Relaxed structures from a DFT study of Al(CH3)3 adsorbed on Al-terminated θ-CuAl2(001) precovered with 1.6 acac per nm²

They can include metastable forms and reference structures, such as a clean host or a free molecule. Learned potentials proposed many of the starting structures, and made any amorphous part.

A slab (Al81C18Cu30H30O6), relaxed in rev-vdW-DF2 with the first 60 atoms held:
165
Lattice="13.5152 0 0 0 13.5152 0 0 0 30" pbc="T T F"
Al 2.275 0.068 6
Al 5.474 0.428 6
Al 13.447 2.275 6
Al 3.131 2.635 6
Al 7.681 2.771 6
Al 10.88 3.131 6
Al 5.338 4.978 6
Al 8.537 5.338 6
Al 13.087 5.474 6
Al 2.771 5.834 6
Al 10.744 7.681 6
Al 0.428 8.041 6
Al 4.978 8.177 6
Al 8.177 8.537 6
Al 2.635 10.384 6
Al 5.834 10.744 6
Al 10.384 10.88 6
Al 0.068 11.24 6
Al 8.041 13.087 6
Al 11.24 13.447 6
Cu 0 0 7.218
Cu 9.461 1.352 7.218
Cu 5.406 2.703 7.218
Cu 1.352 4.055 7.218
Cu 10.812 5.406 7.218
Cu 6.758 6.758 7.218
Cu 2.703 8.109 7.218
Cu 12.164 9.461 7.218
Cu 8.109 10.812 7.218
Cu 4.055 12.164 7.218
Al 3.987 0.924 8.435
Al 7.186 1.284 8.435
Al 11.736 1.419 8.435
Al 1.419 1.779 8.435
Al 9.393 3.627 8.435
Al 12.591 3.987 8.435
Al 3.627 4.122 8.435
Al 6.826 4.482 8.435
Al 1.284 6.33 8.435
Al 4.482 6.69 8.435
Al 9.033 6.826 8.435
Al 12.232 7.186 8.435
Al 6.69 9.033 8.435
Al 9.889 9.393 8.435
Al 0.924 9.529 8.435
Al 4.122 9.889 8.435
Al 12.096 11.736 8.435
Al 1.779 12.096 8.435
Al 6.33 12.232 8.435
Al 9.529 12.591 8.435
Cu 0 0 9.653
Cu 9.461 1.352 9.653
Cu 5.406 2.703 9.653
Cu 1.352 4.055 9.653
Cu 10.812 5.406 9.653
Cu 6.758 6.758 9.653
Cu 2.703 8.109 9.653
Cu 12.164 9.461 9.653
Cu 8.109 10.812 9.653
Cu 4.055 12.164 9.653
Al 10.407 10.955 10.715
Al 2.297 0.087 10.761
Al 13.442 2.269 10.85
Al 7.701 2.786 10.755
Al 10.898 3.118 10.808
Al 5.313 4.986 10.805
Al 8.544 5.309 10.768
Al 2.785 5.827 10.788
Al 10.68 7.709 10.833
Al 0.408 7.969 10.757
Al 5.015 8.159 10.815
Al 2.569 10.439 10.781
Al 5.855 10.736 10.81
Al 5.447 0.437 10.918
Al 3.154 2.637 10.854
Al 13.085 5.418 10.856
Al 0.027 11.271 10.901
Al 8.005 13.099 10.855
Al 11.289 13.474 10.904
Al 8.1 8.564 10.962
Cu 0.039 0.004 12.088
Cu 10.811 5.424 12.148
Cu 6.769 6.726 12.08
Cu 2.726 8.087 12.129
Cu 12.195 9.458 12.123
Cu 8.085 10.807 12.123
Cu 4.087 12.167 12.135
Cu 9.517 1.297 12.185
Cu 5.374 2.704 12.156
Cu 1.374 4.034 12.152
Al 4.273 9.824 12.843
Al 7.23 1.335 13.027
Al 1.639 1.72 13.032
Al 6.917 4.451 13.036
Al 12.385 7.14 13.034
Al 0.996 9.589 12.961
Al 9.711 12.44 13.017
Al 9.41 3.599 13.113
Al 12.525 3.795 13.062
Al 3.706 4.432 13.058
Al 1.344 6.308 13.141
Al 8.987 6.765 13.097
Al 9.961 9.521 13.058
Al 6.346 12.015 13.304
Al 1.903 12.408 13.256
Al 4.114 0.837 13.449
Al 11.779 1.268 13.403
Al 4.669 6.948 13.392
Al 12.209 11.717 13.434
Al 6.61 9.233 14.021
O 9.369 8.194 14.243
O 1.279 10.933 14.23
O 6.661 0.082 14.279
O 5.584 7.719 14.93
O 6.219 10.996 14.885
O 12.063 0.406 14.981
C 13.514 11.385 14.993
C 5.408 0.429 15.055
C 8.206 8.608 15.149
H 6.026 2.503 15.349
H 12.978 9.309 15.435
H 9.164 10.526 15.589
C 13.181 0.271 15.71
C 0.39 12.631 15.709
H 5.34 5.168 15.836
C 6.421 7.021 15.776
C 5.317 11.477 15.827
C 5.741 1.619 15.945
H 0.193 2.343 15.86
C 7.718 7.397 15.866
C 4.971 12.783 15.875
C 13.199 10.255 15.959
C 8.803 9.623 16.114
H 4.162 9.694 16.145
H 1.244 12.566 16.4
C 0.055 1.469 16.522
H 4.857 1.897 16.541
C 5.784 5.904 16.53
H 6.567 1.376 16.638
H 8.374 6.873 16.574
H 12.31 10.523 16.552
H 4.235 13.046 16.641
H 9.65 9.183 16.673
H 0.525 10.08 16.656
C 4.756 10.423 16.725
H 8.044 9.953 16.84
H 0.982 1.297 17.084
H 12.761 1.729 17.223
H 6.516 5.394 17.17
H 4.959 6.286 17.155
H 5.563 9.858 17.222
H 4.112 10.867 17.495
H 6.785 8.016 18.839
H 7.966 9.021 19.715
C 6.957 8.582 19.768
H 6.253 9.434 19.757
H 5.624 5.38 20.364
C 5.546 5.911 21.326
H 4.485 6.196 21.435
Al 6.681 7.515 21.397
H 5.761 5.192 22.131
H 8.056 9.007 23.032
C 7.472 8.078 23.105
H 8.139 7.297 23.509
H 6.694 8.233 23.872

A slab (Al81C18Cu30H30O6), relaxed in rev-vdW-DF2 with the first 60 atoms held:
165
Lattice="13.5152 0 0 0 13.5152 0 0 0 30" pbc="T T F"
Al 2.275 0.068 6
Al 5.474 0.428 6
Al 13.447 2.275 6
Al 3.131 2.635 6
Al 7.681 2.771 6
Al 10.88 3.131 6
Al 5.338 4.978 6
Al 8.537 5.338 6
Al 13.087 5.474 6
Al 2.771 5.834 6
Al 10.744 7.681 6
Al 0.428 8.041 6
Al 4.978 8.177 6
Al 8.177 8.537 6
Al 2.635 10.384 6
Al 5.834 10.744 6
Al 10.384 10.88 6
Al 0.068 11.24 6
Al 8.041 13.087 6
Al 11.24 13.447 6
Cu 0 0 7.218
Cu 9.461 1.352 7.218
Cu 5.406 2.703 7.218
Cu 1.352 4.055 7.218
Cu 10.812 5.406 7.218
Cu 6.758 6.758 7.218
Cu 2.703 8.109 7.218
Cu 12.164 9.461 7.218
Cu 8.109 10.812 7.218
Cu 4.055 12.164 7.218
Al 3.987 0.924 8.435
Al 7.186 1.284 8.435
Al 11.736 1.419 8.435
Al 1.419 1.779 8.435
Al 9.393 3.627 8.435
Al 12.591 3.987 8.435
Al 3.627 4.122 8.435
Al 6.826 4.482 8.435
Al 1.284 6.33 8.435
Al 4.482 6.69 8.435
Al 9.033 6.826 8.435
Al 12.232 7.186 8.435
Al 6.69 9.033 8.435
Al 9.889 9.393 8.435
Al 0.924 9.529 8.435
Al 4.122 9.889 8.435
Al 12.096 11.736 8.435
Al 1.779 12.096 8.435
Al 6.33 12.232 8.435
Al 9.529 12.591 8.435
Cu 0 0 9.653
Cu 9.461 1.352 9.653
Cu 5.406 2.703 9.653
Cu 1.352 4.055 9.653
Cu 10.812 5.406 9.653
Cu 6.758 6.758 9.653
Cu 2.703 8.109 9.653
Cu 12.164 9.461 9.653
Cu 8.109 10.812 9.653
Cu 4.055 12.164 9.653
Al 7.712 2.806 10.746
Al 13.469 2.25 10.841
Al 3.138 2.631 10.82
Al 10.912 3.091 10.806
Al 5.318 4.999 10.838
Al 8.56 5.334 10.808
Al 2.781 5.826 10.802
Al 10.7 7.718 10.836
Al 0.439 8.018 10.814
Al 2.619 10.405 10.79
Al 5.826 10.72 10.756
Al 10.376 10.887 10.82
Al 0.07 11.232 10.764
Al 8.012 13.083 10.838
Al 2.298 0.081 10.86
Al 5.442 0.438 10.876
Al 13.087 5.452 10.864
Al 5.016 8.15 10.897
Al 8.147 8.589 10.929
Al 11.257 13.387 10.906
Cu 5.387 2.713 12.118
Cu 1.331 4.061 12.122
Cu 6.809 6.76 12.094
Cu 12.186 9.46 12.129
Cu 8.072 10.866 12.143
Cu 4.04 12.182 12.059
Cu 0.078 13.508 12.145
Cu 9.48 1.229 12.156
Cu 10.824 5.421 12.177
Cu 2.794 8.073 12.155
Al 7.153 1.294 12.988
Al 6.969 4.433 13.018
Al 1.095 9.6 13.014
Al 4.255 9.891 13.002
Al 1.58 1.81 13.075
Al 9.433 3.552 13.107
Al 12.514 3.717 13.062
Al 3.64 4.272 13.064
Al 9.076 6.924 13.095
Al 12.391 7.156 13.06
Al 1.358 6.318 13.151
Al 11.732 1.178 13.338
Al 10.058 9.811 13.307
Al 6.149 11.917 13.259
Al 4.04 0.922 13.388
Al 4.612 6.742 13.383
Al 6.721 8.99 13.439
Al 12.847 11.537 13.359
Al 1.974 12.232 13.396
Al 9.193 12.639 13.519
O 6.515 13.507 14.168
O 9.35 8.38 14.282
O 10.316 11.382 14.303
O 5.397 7.344 14.929
C 11.591 11.86 14.913
C 5.239 0.375 14.974
C 7.986 8.574 15
O 2.573 12.579 15.063
O 9.097 0.019 15.162
C 11.462 13.334 15.275
H 6.074 2.347 15.416
C 10.245 0.419 15.64
C 6.387 6.757 15.637
C 7.649 7.268 15.633
H 8.409 10.634 15.653
C 3.617 12.083 15.735
C 4.863 12.638 15.686
H 12.346 0.19 15.809
H 5.529 4.791 15.76
C 5.682 1.459 15.944
H 3.01 10.034 15.874
H 11.921 9.955 15.907
H 9.618 2.433 16.012
C 8.17 9.643 16.067
C 11.842 11.026 16.162
H 8.396 6.801 16.289
C 5.989 5.546 16.422
H 5.626 12.208 16.352
C 10.186 1.634 16.516
H 4.818 1.782 16.545
C 3.32 10.855 16.546
H 6.467 1.086 16.627
H 7.228 9.731 16.63
H 12.792 11.328 16.631
H 11.182 2.004 16.789
H 8.966 9.365 16.783
H 6.847 5.096 16.938
H 11.029 11.152 16.899
H 4.189 10.521 17.128
H 5.221 5.816 17.166
H 2.476 11.049 17.227
H 9.632 1.375 17.434
H 10.607 9.061 18.752
H 0.175 11.475 18.972
H 1.483 10.404 19.541
H 10.525 10.663 19.493
C 10.809 9.618 19.685
C 0.491 10.812 19.792
Al 12.695 9.404 20.196
H 10.121 9.208 20.44
H 12.853 6.868 20.646
H 0.639 11.455 20.677
C 13.245 7.772 21.14
H 0.821 7.661 21.227
H 12.833 7.759 22.164
